Relaxed structures from a DFT study of pyridine adsorbed on bare Mo(110)

They can include metastable forms and reference structures, such as a clean host or a free molecule. Learned potentials proposed many of the starting structures, and made any amorphous part.

A slab (C5H5Mo64N), relaxed in r2SCAN+rVV10 with the first 32 atoms held:
75
Lattice="10.8912 0 0 -3.6304 10.2683 0 0 0 28" pbc="T T F"
Mo 0.908 1.284 5
Mo 3.63 1.284 5
Mo 6.353 1.284 5
Mo 9.076 1.284 5
Mo 0 3.851 5
Mo 2.723 3.851 5
Mo 5.446 3.851 5
Mo 8.168 3.851 5
Mo -0.908 6.418 5
Mo 1.815 6.418 5
Mo 4.538 6.418 5
Mo 7.261 6.418 5
Mo -1.815 8.985 5
Mo 0.908 8.985 5
Mo 3.63 8.985 5
Mo 6.353 8.985 5
Mo 0 0 7.223
Mo 2.723 0 7.223
Mo 5.446 0 7.223
Mo 8.168 0 7.223
Mo -0.908 2.567 7.223
Mo 1.815 2.567 7.223
Mo 4.538 2.567 7.223
Mo 7.261 2.567 7.223
Mo -1.815 5.134 7.223
Mo 0.908 5.134 7.223
Mo 3.63 5.134 7.223
Mo 6.353 5.134 7.223
Mo -2.723 7.701 7.223
Mo 0 7.701 7.223
Mo 2.723 7.701 7.223
Mo 5.446 7.701 7.223
Mo 0.905 1.27 9.438
Mo 3.614 1.28 9.449
Mo 8.173 3.849 9.445
Mo 2.735 3.85 9.446
Mo -0.909 6.419 9.444
Mo 4.549 6.428 9.435
Mo 0.911 8.981 9.445
Mo 6.341 1.293 9.458
Mo 9.078 1.282 9.45
Mo 0.009 3.843 9.459
Mo 5.438 3.865 9.456
Mo 1.829 6.411 9.462
Mo 7.266 6.411 9.465
Mo -1.808 8.979 9.464
Mo 3.633 8.984 9.451
Mo 6.357 8.984 9.465
Mo 0.001 0.004 11.574
Mo 7.293 2.556 11.575
Mo 9.974 2.56 11.581
Mo -1.805 5.13 11.591
Mo 6.367 5.119 11.586
Mo 0.849 5.164 11.591
Mo -2.714 7.692 11.595
Mo 0.002 7.695 11.593
Mo 2.721 7.713 11.58
Mo 5.452 7.712 11.575
Mo 1.843 10.243 11.572
Mo -0.886 10.252 11.585
Mo 4.548 10.261 11.596
Mo 4.583 2.529 11.725
Mo 1.827 2.567 11.675
Mo 3.644 5.142 11.689
C 2.081 4.293 13.526
N 3.32 4.931 13.732
C 3.06 2.069 13.828
C 4.437 4.125 13.792
H 1.234 4.965 13.785
C 4.371 2.687 13.909
C 1.889 2.892 13.851
H 5.341 4.626 14.136
H 2.976 1.045 14.189
H 0.985 2.559 14.344
H 5.169 2.17 14.426

A slab (C5H5Mo64N), relaxed in r2SCAN+rVV10 with the first 32 atoms held:
75
Lattice="10.8912 0 0 -3.6304 10.2683 0 0 0 28" pbc="T T F"
Mo 0.908 1.284 5
Mo 3.63 1.284 5
Mo 6.353 1.284 5
Mo 9.076 1.284 5
Mo 0 3.851 5
Mo 2.723 3.851 5
Mo 5.446 3.851 5
Mo 8.168 3.851 5
Mo -0.908 6.418 5
Mo 1.815 6.418 5
Mo 4.538 6.418 5
Mo 7.261 6.418 5
Mo -1.815 8.985 5
Mo 0.908 8.985 5
Mo 3.63 8.985 5
Mo 6.353 8.985 5
Mo 0 0 7.223
Mo 2.723 0 7.223
Mo 5.446 0 7.223
Mo 8.168 0 7.223
Mo -0.908 2.567 7.223
Mo 1.815 2.567 7.223
Mo 4.538 2.567 7.223
Mo 7.261 2.567 7.223
Mo -1.815 5.134 7.223
Mo 0.908 5.134 7.223
Mo 3.63 5.134 7.223
Mo 6.353 5.134 7.223
Mo -2.723 7.701 7.223
Mo 0 7.701 7.223
Mo 2.723 7.701 7.223
Mo 5.446 7.701 7.223
Mo 6.356 1.279 9.447
Mo 2.716 3.835 9.434
Mo 5.443 3.847 9.446
Mo -0.902 6.417 9.447
Mo 4.542 6.414 9.441
Mo 7.263 6.423 9.447
Mo 0.91 8.983 9.442
Mo 6.366 8.996 9.434
Mo 0.91 1.282 9.465
Mo 3.638 1.283 9.463
Mo 9.075 1.284 9.454
Mo 0 3.851 9.454
Mo 8.152 3.862 9.462
Mo 1.825 6.415 9.468
Mo -1.811 8.978 9.463
Mo 3.636 8.976 9.467
Mo 0.002 0.011 11.572
Mo 8.17 0.018 11.583
Mo -0.899 2.562 11.596
Mo 1.807 2.563 11.573
Mo 4.551 2.55 11.583
Mo 7.264 2.55 11.579
Mo -1.797 5.138 11.579
Mo 0.893 5.129 11.583
Mo 3.645 5.098 11.614
Mo -2.701 7.695 11.584
Mo 0.02 7.696 11.597
Mo 5.484 7.705 11.612
Mo -0.896 10.261 11.591
Mo 1.829 10.252 11.597
Mo 2.646 7.759 11.682
Mo 6.383 5.114 11.767
N 3.759 6.985 13.356
C 3.58 5.627 13.736
C 4.976 7.612 13.737
C 4.731 4.798 13.88
C 6.054 5.369 13.942
C 6.147 6.809 13.874
H 2.645 5.383 14.226
H 4.893 8.578 14.221
H 4.589 3.798 14.283
H 7.041 7.28 14.273
H 6.842 4.816 14.442

A slab (C5H5Mo64N), relaxed in rev-vdW-DF2 with the first 32 atoms held:
75
Lattice="10.9054 0 0 -3.6351 10.2817 0 0 0 28.0364" pbc="T T F"
Mo 0.909 1.286 5.007
Mo 3.635 1.286 5.007
Mo 6.361 1.286 5.007
Mo 9.088 1.286 5.007
Mo 0 3.856 5.007
Mo 2.727 3.856 5.007
Mo 5.453 3.856 5.007
Mo 8.179 3.856 5.007
Mo -0.909 6.426 5.007
Mo 1.817 6.426 5.007
Mo 4.544 6.426 5.007
Mo 7.27 6.426 5.007
Mo -1.817 8.997 5.007
Mo 0.909 8.997 5.007
Mo 3.635 8.997 5.007
Mo 6.361 8.997 5.007
Mo 0 0 7.232
Mo 2.727 0 7.232
Mo 5.453 0 7.232
Mo 8.179 0 7.232
Mo -0.909 2.57 7.232
Mo 1.817 2.57 7.232
Mo 4.544 2.57 7.232
Mo 7.27 2.57 7.232
Mo -1.817 5.141 7.232
Mo 0.909 5.141 7.232
Mo 3.635 5.141 7.232
Mo 6.361 5.141 7.232
Mo -2.727 7.711 7.232
Mo 0 7.711 7.232
Mo 2.727 7.711 7.232
Mo 5.453 7.711 7.232
Mo 4.554 6.434 9.447
Mo 0.907 1.273 9.45
Mo 3.619 1.284 9.46
Mo 6.348 1.295 9.468
Mo 9.089 1.283 9.462
Mo 0.009 3.847 9.469
Mo 2.737 3.856 9.455
Mo 5.443 3.87 9.466
Mo 8.183 3.855 9.456
Mo -0.911 6.428 9.453
Mo 1.833 6.42 9.473
Mo 7.274 6.419 9.475
Mo -1.81 8.992 9.474
Mo 0.911 8.993 9.456
Mo 3.639 8.996 9.464
Mo 6.365 8.996 9.475
Mo 0 0.003 11.59
Mo 7.298 2.562 11.588
Mo 9.986 2.561 11.594
Mo -1.808 5.135 11.605
Mo 6.379 5.129 11.599
Mo 0.848 5.171 11.601
Mo -2.716 7.703 11.607
Mo 0.003 7.706 11.607
Mo 2.726 7.725 11.593
Mo 5.46 7.723 11.59
Mo -0.889 10.262 11.599
Mo 1.842 10.259 11.585
Mo 4.554 10.275 11.61
Mo 4.584 2.536 11.733
Mo 1.831 2.568 11.686
Mo 3.652 5.144 11.697
C 2.065 4.304 13.543
N 3.309 4.939 13.748
C 4.427 4.13 13.82
H 1.21 4.984 13.798
C 3.041 2.072 13.857
C 4.358 2.688 13.93
C 1.87 2.9 13.873
H 2.953 1.041 14.216
H 5.339 4.633 14.166
H 5.162 2.164 14.449
H 0.954 2.566 14.362

A slab (C5H5Mo64N), relaxed in vdW-DF2 with the first 32 atoms held:
75
Lattice="11.1831 0 0 -3.7277 10.5435 0 0 0 28.7504" pbc="T T F"
Mo 0.932 1.318 5.134
Mo 3.727 1.318 5.134
Mo 6.523 1.318 5.134
Mo 9.319 1.318 5.134
Mo 0 3.954 5.134
Mo 2.796 3.954 5.134
Mo 5.592 3.954 5.134
Mo 8.387 3.954 5.134
Mo -0.932 6.59 5.134
Mo 1.864 6.59 5.134
Mo 4.66 6.59 5.134
Mo 7.456 6.59 5.134
Mo -1.864 9.226 5.134
Mo 0.932 9.226 5.134
Mo 3.727 9.226 5.134
Mo 6.523 9.226 5.134
Mo 0 0 7.417
Mo 2.796 0 7.417
Mo 5.592 0 7.417
Mo 8.387 0 7.417
Mo -0.932 2.636 7.417
Mo 1.864 2.636 7.417
Mo 4.66 2.636 7.417
Mo 7.456 2.636 7.417
Mo -1.864 5.272 7.417
Mo 0.932 5.272 7.417
Mo 3.727 5.272 7.417
Mo 6.523 5.272 7.417
Mo -2.796 7.907 7.417
Mo 0 7.907 7.417
Mo 2.796 7.907 7.417
Mo 5.592 7.907 7.417
Mo 0.928 1.308 9.694
Mo 3.709 1.322 9.717
Mo 6.508 1.33 9.71
Mo 9.32 1.315 9.705
Mo 0.014 3.945 9.716
Mo 2.812 3.952 9.72
Mo 5.578 3.967 9.717
Mo 8.392 3.953 9.694
Mo -0.932 6.591 9.695
Mo 1.88 6.582 9.719
Mo 4.669 6.601 9.688
Mo 7.459 6.583 9.716
Mo -1.857 9.221 9.715
Mo 0.935 9.223 9.696
Mo 3.731 9.224 9.707
Mo 6.528 9.226 9.717
Mo 7.478 2.637 11.883
Mo 10.235 2.617 11.883
Mo -1.851 5.263 11.897
Mo 0.858 5.295 11.897
Mo 6.546 5.275 11.881
Mo -2.788 7.899 11.901
Mo 0.006 7.897 11.9
Mo 2.796 7.92 11.884
Mo 5.605 7.926 11.888
Mo -0.924 10.511 11.881
Mo 1.875 10.527 11.882
Mo 4.667 10.538 11.903
Mo 7.452 10.542 11.889
Mo 1.86 2.622 12.005
Mo 4.724 2.589 12.036
Mo 3.753 5.298 11.997
C 2.095 4.385 13.983
N 3.362 5.016 14.126
H 1.265 5.061 14.231
C 1.919 2.983 14.326
C 4.459 4.209 14.291
C 3.074 2.167 14.397
C 4.39 2.773 14.365
H 5.374 4.714 14.58
H 2.983 1.141 14.733
H 0.971 2.634 14.711
H 5.22 2.24 14.812
